Relaxed structures: GaAs0.9375Sb0.0625/Ge on GaAs(110)

Each layer is strained to the substrate's lattice, and an alloy is one quasirandom cell.

A superlattice of the two layers (As30Ga32Ge64Sb2), relaxed in r2SCAN:
128
Lattice="7.9917 0 0 0 11.302 0 0 0 32.0981" pbc="T T T"
As 1.998 4.201 0.996
As 5.994 4.196 1.037
Ga 0.005 5.621 0.97
Ga 3.991 5.621 0.97
As 1.998 9.847 1.041
As 5.994 9.841 1.001
Ga 0.001 11.28 0.995
Ga 3.994 11.28 0.995
Ga 5.994 8.311 2.907
As 0.02 1.365 3.022
As 3.976 1.365 3.022
Ga 1.998 2.787 2.994
Ga 5.994 2.751 3.031
As 0.019 6.951 3.019
As 3.977 6.951 3.019
Ga 1.998 8.396 3.024
Ga 0.088 0.012 5.044
Ga 3.907 0.012 5.044
As 1.998 4.168 5.027
As 5.994 4.168 5.035
Ga 0 5.581 5.046
Ga 3.996 5.581 5.046
As 1.998 9.819 5.032
Sb 5.994 9.816 5.003
Ga 5.994 2.762 7.044
Ga 1.998 8.413 7.047
As 0.014 1.366 7.07
As 3.982 1.366 7.07
Ga 1.998 2.781 7.054
As 0.016 6.969 7.069
As 3.979 6.969 7.069
Ga 5.994 8.337 7.116
As 5.994 9.814 9.049
As 1.998 4.165 9.051
As 5.994 4.166 9.052
Ga 0.013 5.562 9.062
Ga 3.983 5.562 9.062
As 1.998 9.819 9.051
Ga 0.003 11.234 9.061
Ga 3.993 11.234 9.061
Ga 1.998 2.779 11.046
Ga 5.994 8.336 10.98
As 0.014 1.364 11.058
As 3.982 1.364 11.058
Ga 5.994 2.76 11.058
As 0.016 6.968 11.059
As 3.98 6.968 11.059
Ga 1.998 8.412 11.055
Ga 0.088 0 13.082
Ga 3.908 0 13.082
As 1.998 4.159 13.067
As 5.994 4.158 13.064
Ga 0 5.569 13.079
Ga 3.996 5.569 13.079
As 1.998 9.81 13.067
Sb 5.994 9.804 13.095
As 0.019 1.407 15.087
As 3.976 1.407 15.087
Ga 5.994 2.815 15.115
Ga 1.998 2.85 15.143
As 0.017 6.994 15.094
As 3.979 6.994 15.094
Ga 1.998 8.461 15.122
Ga 5.994 8.37 15.241
Ge 0.001 0.026 17.125
Ge 3.995 0.026 17.125
Ge 1.998 4.266 17.109
Ge 5.994 4.264 17.076
Ge 1.998 9.918 17.071
Ge 5.994 9.912 17.11
Ge 0.007 5.666 17.153
Ge 3.989 5.666 17.153
Ge 3.999 1.488 19.097
Ge 7.988 1.488 19.097
Ge 1.998 2.894 19.122
Ge 5.994 2.906 19.108
Ge 3.999 7.154 19.104
Ge 7.989 7.154 19.104
Ge 1.998 8.564 19.109
Ge 5.994 8.571 19.143
Ge 3.997 0.07 21.101
Ge 7.991 0.07 21.101
Ge 1.998 4.305 21.117
Ge 5.994 4.308 21.112
Ge 0.001 5.722 21.097
Ge 3.995 5.722 21.097
Ge 1.998 9.96 21.116
Ge 5.994 9.961 21.139
Ge 0.001 1.483 23.101
Ge 3.995 1.483 23.101
Ge 1.998 2.896 23.116
Ge 5.994 2.896 23.113
Ge 0.001 7.13 23.101
Ge 3.995 7.13 23.101
Ge 1.998 8.545 23.114
Ge 5.994 8.542 23.124
Ge 0 0.069 25.101
Ge 3.996 0.069 25.101
Ge 1.998 4.306 25.115
Ge 5.994 4.306 25.115
Ge 0.001 5.719 25.101
Ge 3.995 5.719 25.101
Ge 1.998 9.957 25.115
Ge 5.994 9.957 25.116
Ge 0.001 1.484 27.099
Ge 3.995 1.484 27.099
Ge 1.998 2.897 27.115
Ge 5.994 2.897 27.12
Ge 0.001 7.131 27.098
Ge 3.995 7.131 27.098
Ge 1.998 8.546 27.119
Ge 5.994 8.544 27.11
Ge 3.997 0.083 29.1
Ge 7.991 0.083 29.1
Ge 1.998 4.318 29.113
Ge 5.994 4.321 29.12
Ge 0.001 5.734 29.103
Ge 3.995 5.734 29.103
Ge 1.998 9.973 29.117
Ge 5.994 9.974 29.095
Ge 5.994 8.508 31.048
Ge 3.999 1.431 31.138
Ge 7.988 1.431 31.138
Ge 1.998 2.833 31.065
Ge 5.994 2.846 31.083
Ge 4 7.095 31.132
Ge 7.988 7.095 31.132
Ge 1.998 8.501 31.081
